Relaxed structures from a DFT study of B at the Σ3 (112)[1-10] symmetric tilt grain boundary in fcc Rh

They can include metastable forms and reference structures, such as a clean host or a free molecule. Learned potentials proposed many of the starting structures, and made any amorphous part.

A periodic cell (128 Rh atoms), relaxed in r2SCAN with the first 24 atoms held:
128
Lattice="5.3749 6.5829 0 -5.3749 6.5829 0 0 0 25.2378" pbc="T T T"
Rh 0.672 1.58 0.533
Rh -2.016 8.163 0.533
Rh 0.672 8.163 0.533
Rh 3.359 8.163 0.533
Rh -3.359 6.036 1.347
Rh -0.672 6.036 1.347
Rh 2.016 6.036 1.347
Rh 4.703 6.036 1.347
Rh -2.016 3.812 1.971
Rh 0.672 3.812 1.971
Rh -2.016 10.395 1.971
Rh 0.672 10.395 1.971
Rh -4.703 7.104 23.267
Rh -2.016 7.104 23.267
Rh 0.672 7.104 23.267
Rh 3.359 7.104 23.267
Rh -0.672 2.744 23.891
Rh 2.016 2.744 23.891
Rh -0.672 9.327 23.891
Rh 2.016 9.327 23.891
Rh -2.016 4.871 24.705
Rh 0.672 4.871 24.705
Rh 3.359 4.871 24.705
Rh 0.672 11.454 24.705
Rh -0.672 1.645 2.815
Rh -3.359 8.228 2.816
Rh -0.672 8.228 2.815
Rh 2.016 8.228 2.816
Rh -4.703 6.021 3.644
Rh -2.016 6.021 3.644
Rh 0.672 6.021 3.644
Rh 3.359 6.021 3.645
Rh -0.673 3.833 4.335
Rh 2.014 3.833 4.335
Rh -0.673 10.416 4.335
Rh 2.014 10.416 4.336
Rh 0.671 1.646 5.149
Rh -2.016 8.229 5.149
Rh 0.671 8.229 5.149
Rh 3.359 8.229 5.149
Rh -3.361 6.038 5.954
Rh -0.674 6.038 5.954
Rh 2.014 6.038 5.954
Rh 4.701 6.038 5.954
Rh -2.016 3.835 6.666
Rh 0.672 3.835 6.666
Rh -2.016 10.418 6.665
Rh 0.672 10.418 6.666
Rh -0.673 1.644 7.47
Rh -3.361 8.227 7.47
Rh -0.673 8.227 7.47
Rh 2.014 8.227 7.47
Rh -4.704 6.04 8.284
Rh -2.016 6.04 8.284
Rh 0.672 6.04 8.284
Rh 3.359 6.04 8.285
Rh -0.673 3.852 8.975
Rh 2.014 3.852 8.974
Rh -0.674 10.435 8.974
Rh 2.014 10.435 8.975
Rh 0.67 1.645 9.804
Rh -2.017 8.228 9.804
Rh 0.67 8.228 9.804
Rh 3.357 8.228 9.804
Rh -3.361 6.061 10.65
Rh -0.673 6.061 10.65
Rh 2.014 6.061 10.651
Rh 4.702 6.062 10.651
Rh -2.017 3.835 11.272
Rh 0.671 3.835 11.272
Rh -2.017 10.419 11.272
Rh 0.67 10.418 11.272
Rh -0.674 1.712 12.087
Rh -3.362 8.294 12.087
Rh -0.673 8.294 12.087
Rh 2.014 8.295 12.087
Rh -3.363 4.997 13.152
Rh -0.674 4.997 13.152
Rh 2.012 4.998 13.153
Rh -0.675 11.581 13.153
Rh -4.704 7.124 13.962
Rh -2.017 7.125 13.962
Rh 0.67 7.124 13.962
Rh 3.358 7.125 13.963
Rh -0.674 2.765 14.592
Rh 2.014 2.766 14.591
Rh -0.674 9.349 14.591
Rh 2.014 9.348 14.592
Rh -2.018 4.934 15.434
Rh 0.67 4.934 15.435
Rh 3.357 4.935 15.435
Rh 0.67 11.517 15.435
Rh -3.361 7.141 16.262
Rh -0.673 7.141 16.262
Rh 2.014 7.141 16.262
Rh 4.702 7.141 16.262
Rh -2.017 2.746 16.956
Rh 0.67 2.746 16.955
Rh -2.017 9.329 16.955
Rh 0.67 9.329 16.955
Rh -3.361 4.934 17.768
Rh -0.673 4.934 17.768
Rh 2.014 4.934 17.768
Rh -0.673 11.517 17.768
Rh -4.703 7.125 18.571
Rh -2.016 7.125 18.571
Rh 0.672 7.125 18.571
Rh 3.359 7.125 18.572
Rh -0.673 2.745 19.285
Rh 2.014 2.745 19.285
Rh -0.673 9.328 19.285
Rh 2.014 9.328 19.285
Rh -2.016 4.936 20.089
Rh 0.671 4.936 20.089
Rh 3.359 4.936 20.089
Rh 0.671 11.518 20.089
Rh -3.36 7.123 20.902
Rh -0.672 7.123 20.902
Rh 2.015 7.123 20.902
Rh 4.703 7.123 20.902
Rh -2.016 2.728 21.595
Rh 0.672 2.728 21.594
Rh -2.016 9.311 21.594
Rh 0.672 9.311 21.594
Rh -3.359 4.936 22.423
Rh -0.672 4.936 22.423
Rh 2.016 4.936 22.422
Rh -0.672 11.519 22.423

A slab (1 B and 128 Rh atoms), relaxed in r2SCAN with the first 24 atoms held:
129
Lattice="5.3749 6.5829 0 -5.3749 6.5829 0 0 0 36.99" pbc="T T F"
Rh -4.706 7.118 16.522
Rh -2.018 7.118 16.522
Rh 0.669 7.118 16.522
Rh 3.356 7.118 16.522
Rh -0.675 2.756 17.149
Rh 2.013 2.756 17.149
Rh -0.675 9.339 17.149
Rh 2.013 9.339 17.149
Rh -2.019 4.884 17.958
Rh 0.669 4.884 17.958
Rh 3.357 4.884 17.958
Rh 0.669 11.467 17.958
Rh 0.669 1.593 19.028
Rh -2.018 8.175 19.028
Rh 0.669 8.175 19.028
Rh 3.356 8.175 19.028
Rh -3.362 6.047 19.837
Rh -0.675 6.047 19.837
Rh 2.013 6.048 19.837
Rh 4.7 6.047 19.837
Rh -2.019 3.826 20.464
Rh 0.669 3.826 20.464
Rh -2.018 10.409 20.464
Rh 0.669 10.409 20.464
Rh 1.941 5.026 6.379
Rh -0.607 11.609 6.38
Rh -3.363 4.99 6.489
Rh -0.676 4.988 6.489
B -2.02 10.2 6.718
Rh -2.02 7.101 7.199
Rh -4.714 7.151 7.219
Rh 0.673 7.15 7.219
Rh 3.355 7.151 7.192
Rh -0.681 2.733 7.866
Rh 1.958 2.696 7.855
Rh -0.623 9.28 7.856
Rh 2.015 9.315 7.864
Rh -2.019 4.937 8.714
Rh 0.664 4.943 8.703
Rh 3.355 4.943 8.701
Rh 0.673 11.527 8.703
Rh -3.362 7.164 9.508
Rh -0.678 7.163 9.508
Rh 2.013 7.158 9.495
Rh 4.697 7.158 9.494
Rh -2.019 2.758 10.223
Rh 0.665 2.764 10.239
Rh -2.019 9.337 10.24
Rh 0.672 9.347 10.239
Rh -3.363 4.939 11.011
Rh -0.675 4.939 11.011
Rh 2.013 4.938 10.997
Rh -0.676 11.521 10.997
Rh -4.71 7.13 11.807
Rh -2.019 7.131 11.807
Rh 0.672 7.13 11.807
Rh 3.356 7.13 11.803
Rh 2.009 2.755 12.546
Rh -0.671 9.338 12.546
Rh -0.681 2.753 12.553
Rh 2.019 9.336 12.553
Rh -2.019 4.954 13.346
Rh 0.67 4.952 13.342
Rh 3.356 4.952 13.346
Rh 0.667 11.534 13.342
Rh -3.363 7.139 14.147
Rh -0.675 7.139 14.147
Rh 2.013 7.136 14.148
Rh 4.7 7.137 14.148
Rh 0.671 2.742 14.849
Rh -2.019 9.325 14.85
Rh 0.667 9.325 14.849
Rh -2.019 2.739 14.85
Rh -3.362 4.95 15.678
Rh -0.674 4.951 15.678
Rh 2.013 4.95 15.678
Rh -0.675 11.534 15.678
Rh -0.675 1.659 21.308
Rh -3.362 8.242 21.308
Rh -0.675 8.242 21.308
Rh 2.013 8.242 21.308
Rh -4.706 6.033 22.137
Rh -2.018 6.033 22.137
Rh 0.669 6.033 22.138
Rh 3.356 6.033 22.137
Rh -0.675 3.848 22.838
Rh 2.013 3.848 22.838
Rh -0.675 10.431 22.838
Rh 2.012 10.431 22.838
Rh 0.669 1.661 23.638
Rh -2.019 8.243 23.638
Rh 0.669 8.244 23.638
Rh 3.356 8.244 23.638
Rh -3.362 6.048 24.444
Rh -0.675 6.048 24.444
Rh 2.013 6.048 24.444
Rh 4.7 6.048 24.444
Rh -2.019 3.842 25.179
Rh 0.669 3.842 25.179
Rh -2.019 10.425 25.179
Rh 0.669 10.425 25.179
Rh -0.675 1.65 25.975
Rh -3.362 8.232 25.975
Rh -0.675 8.232 25.975
Rh 2.013 8.232 25.975
Rh -4.706 6.051 26.767
Rh -2.019 6.051 26.767
Rh 0.669 6.051 26.767
Rh 3.356 6.051 26.767
Rh -0.676 3.87 27.478
Rh 2.011 3.87 27.478
Rh -0.676 10.453 27.478
Rh 2.011 10.453 27.478
Rh 0.668 1.647 28.273
Rh -2.019 8.23 28.273
Rh 0.668 8.23 28.273
Rh 3.356 8.23 28.273
Rh -3.363 6.026 29.126
Rh -0.676 6.025 29.127
Rh 2.012 6.026 29.126
Rh 4.699 6.025 29.126
Rh -2.021 3.851 29.771
Rh 0.667 3.851 29.771
Rh -2.021 10.434 29.771
Rh 0.667 10.434 29.772
Rh -0.675 1.709 30.491
Rh -3.363 8.292 30.491
Rh -0.676 8.292 30.491
Rh 2.012 8.293 30.491

A slab (1 B and 127 Rh atoms), relaxed in r2SCAN with the first 24 atoms held:
128
Lattice="5.3749 6.5829 0 -5.3749 6.5829 0 0 0 36.99" pbc="T T F"
Rh -4.706 7.118 16.522
Rh -2.018 7.118 16.522
Rh 0.669 7.118 16.522
Rh 3.356 7.118 16.522
Rh -0.675 2.756 17.149
Rh 2.013 2.756 17.149
Rh -0.675 9.339 17.149
Rh 2.013 9.339 17.149
Rh -2.019 4.884 17.958
Rh 0.669 4.884 17.958
Rh 3.357 4.884 17.958
Rh 0.669 11.467 17.958
Rh 0.669 1.593 19.028
Rh -2.018 8.175 19.028
Rh 0.669 8.175 19.028
Rh 3.356 8.175 19.028
Rh -3.362 6.047 19.837
Rh -0.675 6.047 19.837
Rh 2.013 6.048 19.837
Rh 4.7 6.047 19.837
Rh -2.019 3.826 20.464
Rh 0.669 3.826 20.464
Rh -2.018 10.409 20.464
Rh 0.669 10.409 20.464
Rh -3.363 5.001 6.496
Rh -0.675 5.001 6.496
Rh 2.012 5.001 6.496
Rh -0.676 11.584 6.496
Rh -4.708 7.143 7.215
Rh -2.021 7.143 7.215
Rh 0.667 7.143 7.215
Rh 3.354 7.143 7.215
Rh -0.676 2.734 7.86
Rh 2.011 2.734 7.86
Rh -0.676 9.317 7.86
Rh 2.011 9.317 7.86
Rh -2.019 4.939 8.713
Rh 0.668 4.939 8.713
Rh 3.355 4.939 8.713
Rh 0.668 11.521 8.713
Rh -3.364 7.161 9.508
Rh -0.676 7.162 9.508
Rh 2.011 7.162 9.508
Rh 4.699 7.162 9.508
Rh -2.019 2.76 10.22
Rh 0.669 2.76 10.22
Rh -2.019 9.343 10.22
Rh 0.669 9.343 10.22
Rh -3.362 4.941 11.011
Rh -0.675 4.941 11.011
Rh 2.013 4.941 11.011
Rh -0.675 11.524 11.011
Rh -4.706 7.133 11.807
Rh -2.019 7.133 11.807
Rh 0.669 7.133 11.807
Rh 3.356 7.133 11.807
Rh -0.675 2.756 12.542
Rh 2.013 2.756 12.543
Rh -0.675 9.339 12.542
Rh 2.013 9.339 12.543
Rh -2.019 4.952 13.348
Rh 0.669 4.952 13.348
Rh 3.356 4.952 13.348
Rh 0.669 11.535 13.348
Rh -3.362 7.139 14.148
Rh -0.675 7.139 14.148
Rh 2.012 7.139 14.148
Rh 4.7 7.139 14.148
Rh -2.018 2.741 14.848
Rh 0.669 2.741 14.849
Rh -2.019 9.324 14.849
Rh 0.669 9.324 14.849
Rh -3.362 4.951 15.678
Rh -0.675 4.951 15.678
Rh 2.013 4.951 15.679
Rh -0.675 11.534 15.678
Rh -0.675 1.659 21.316
Rh -3.361 8.242 21.308
Rh -0.675 8.243 21.308
Rh 2.011 8.242 21.308
Rh -4.707 6.03 22.135
Rh -2.018 6.032 22.136
Rh 0.669 6.032 22.135
Rh 3.358 6.03 22.136
Rh -0.675 3.848 22.838
Rh 2.016 3.847 22.84
Rh -0.675 10.428 22.837
Rh 2.01 10.43 22.841
Rh 0.671 1.658 23.637
Rh -2.016 8.24 23.642
Rh 0.666 8.241 23.642
Rh 3.354 8.241 23.636
Rh -3.364 6.041 24.439
Rh -0.674 6.045 24.442
Rh 2.014 6.041 24.439
Rh 4.7 6.044 24.441
Rh -2.022 3.842 25.178
Rh 0.673 3.842 25.178
Rh -2.015 10.42 25.191
Rh 0.665 10.42 25.192
Rh -0.675 1.661 25.987
Rh -3.373 8.237 25.951
Rh -0.675 8.23 25.971
Rh 2.023 8.238 25.951
Rh -4.711 6.049 26.76
Rh 3.362 6.048 26.76
Rh -2.021 6.056 26.756
Rh 0.671 6.055 26.757
Rh -0.676 3.865 27.471
Rh 2.019 3.872 27.487
Rh -0.675 10.439 27.505
Rh 2.006 10.456 27.487
Rh 0.684 1.648 28.264
Rh -2.036 8.181 28.323
Rh 0.685 8.181 28.321
Rh 3.339 8.23 28.264
Rh -3.358 6.047 29.099
Rh -0.675 5.983 29.08
Rh 2.008 6.046 29.099
Rh 4.699 6.022 29.128
B -0.676 8.983 29.614
Rh -2.029 3.862 29.765
Rh 0.677 3.862 29.765
Rh -2.068 10.448 29.852
Rh 0.715 10.449 29.852
Rh -0.677 1.728 30.482
Rh -3.5 8.26 30.524
Rh 2.147 8.26 30.524

A slab (128 Rh atoms), relaxed in r2SCAN with the first 24 atoms held:
128
Lattice="5.3749 6.5829 0 -5.3749 6.5829 0 0 0 36.99" pbc="T T F"
Rh -4.706 7.118 16.522
Rh -2.018 7.118 16.522
Rh 0.669 7.118 16.522
Rh 3.356 7.118 16.522
Rh -0.675 2.756 17.149
Rh 2.013 2.756 17.149
Rh -0.675 9.339 17.149
Rh 2.013 9.339 17.149
Rh -2.019 4.884 17.958
Rh 0.669 4.884 17.958
Rh 3.357 4.884 17.958
Rh 0.669 11.467 17.958
Rh 0.669 1.593 19.028
Rh -2.018 8.175 19.028
Rh 0.669 8.175 19.028
Rh 3.356 8.175 19.028
Rh -3.362 6.047 19.837
Rh -0.675 6.047 19.837
Rh 2.013 6.048 19.837
Rh 4.7 6.047 19.837
Rh -2.019 3.826 20.464
Rh 0.669 3.826 20.464
Rh -2.018 10.409 20.464
Rh 0.669 10.409 20.464
Rh -3.362 5 6.498
Rh -0.674 5 6.498
Rh 2.014 5 6.499
Rh -0.675 11.583 6.499
Rh -4.707 7.142 7.218
Rh -2.02 7.143 7.218
Rh 0.668 7.142 7.218
Rh 3.355 7.143 7.217
Rh -0.675 2.733 7.863
Rh 2.013 2.734 7.863
Rh -0.675 9.316 7.862
Rh 2.013 9.316 7.863
Rh -2.018 4.938 8.715
Rh 0.669 4.938 8.716
Rh 3.356 4.938 8.716
Rh 0.669 11.521 8.716
Rh -3.363 7.161 9.511
Rh -0.676 7.161 9.511
Rh 2.012 7.161 9.511
Rh 4.699 7.161 9.511
Rh -2.018 2.759 10.222
Rh 0.669 2.759 10.222
Rh -2.018 9.342 10.222
Rh 0.669 9.342 10.222
Rh -3.361 4.94 11.013
Rh -0.674 4.94 11.013
Rh 2.014 4.94 11.013
Rh -0.674 11.523 11.013
Rh -4.705 7.133 11.809
Rh -2.018 7.133 11.81
Rh 0.669 7.133 11.809
Rh 3.357 7.133 11.809
Rh -0.674 2.756 12.544
Rh 2.013 2.756 12.544
Rh -0.674 9.339 12.544
Rh 2.013 9.339 12.544
Rh -2.018 4.952 13.349
Rh 0.669 4.952 13.349
Rh 3.356 4.952 13.349
Rh 0.669 11.535 13.349
Rh -3.362 7.139 14.149
Rh -0.675 7.139 14.149
Rh 2.013 7.139 14.149
Rh 4.7 7.139 14.149
Rh -2.018 2.741 14.849
Rh 0.669 2.741 14.85
Rh -2.018 9.324 14.85
Rh 0.669 9.324 14.85
Rh -3.362 4.95 15.679
Rh -0.675 4.95 15.679
Rh 2.013 4.95 15.679
Rh -0.674 11.533 15.679
Rh -0.675 1.659 21.307
Rh -3.362 8.242 21.307
Rh -0.675 8.242 21.307
Rh 2.013 8.242 21.307
Rh -4.706 6.032 22.136
Rh -2.019 6.032 22.137
Rh 0.669 6.032 22.136
Rh 3.356 6.032 22.137
Rh -0.675 3.848 22.837
Rh 2.013 3.848 22.837
Rh -0.675 10.431 22.837
Rh 2.013 10.431 22.837
Rh 0.669 1.661 23.637
Rh -2.019 8.243 23.637
Rh 0.669 8.243 23.637
Rh 3.356 8.243 23.637
Rh -3.362 6.047 24.442
Rh -0.675 6.047 24.442
Rh 2.013 6.048 24.442
Rh 4.7 6.047 24.442
Rh -2.019 3.842 25.177
Rh 0.669 3.842 25.177
Rh -2.019 10.424 25.177
Rh 0.669 10.425 25.177
Rh -0.675 1.649 25.973
Rh -3.362 8.232 25.973
Rh -0.675 8.232 25.973
Rh 2.013 8.232 25.973
Rh -4.706 6.051 26.764
Rh -2.019 6.051 26.764
Rh 0.669 6.051 26.764
Rh 3.356 6.051 26.764
Rh -0.676 3.87 27.475
Rh 2.011 3.87 27.475
Rh -0.676 10.453 27.475
Rh 2.011 10.453 27.475
Rh 0.668 1.647 28.27
Rh -2.019 8.23 28.27
Rh 0.668 8.23 28.27
Rh 3.356 8.23 28.27
Rh -3.363 6.025 29.123
Rh -0.676 6.025 29.123
Rh 2.012 6.025 29.123
Rh 4.699 6.025 29.123
Rh -2.021 3.851 29.768
Rh 0.667 3.851 29.768
Rh -2.021 10.434 29.768
Rh 0.667 10.434 29.768
Rh -0.675 1.709 30.487
Rh -3.363 8.292 30.487
Rh -0.675 8.292 30.487
Rh 2.012 8.292 30.487
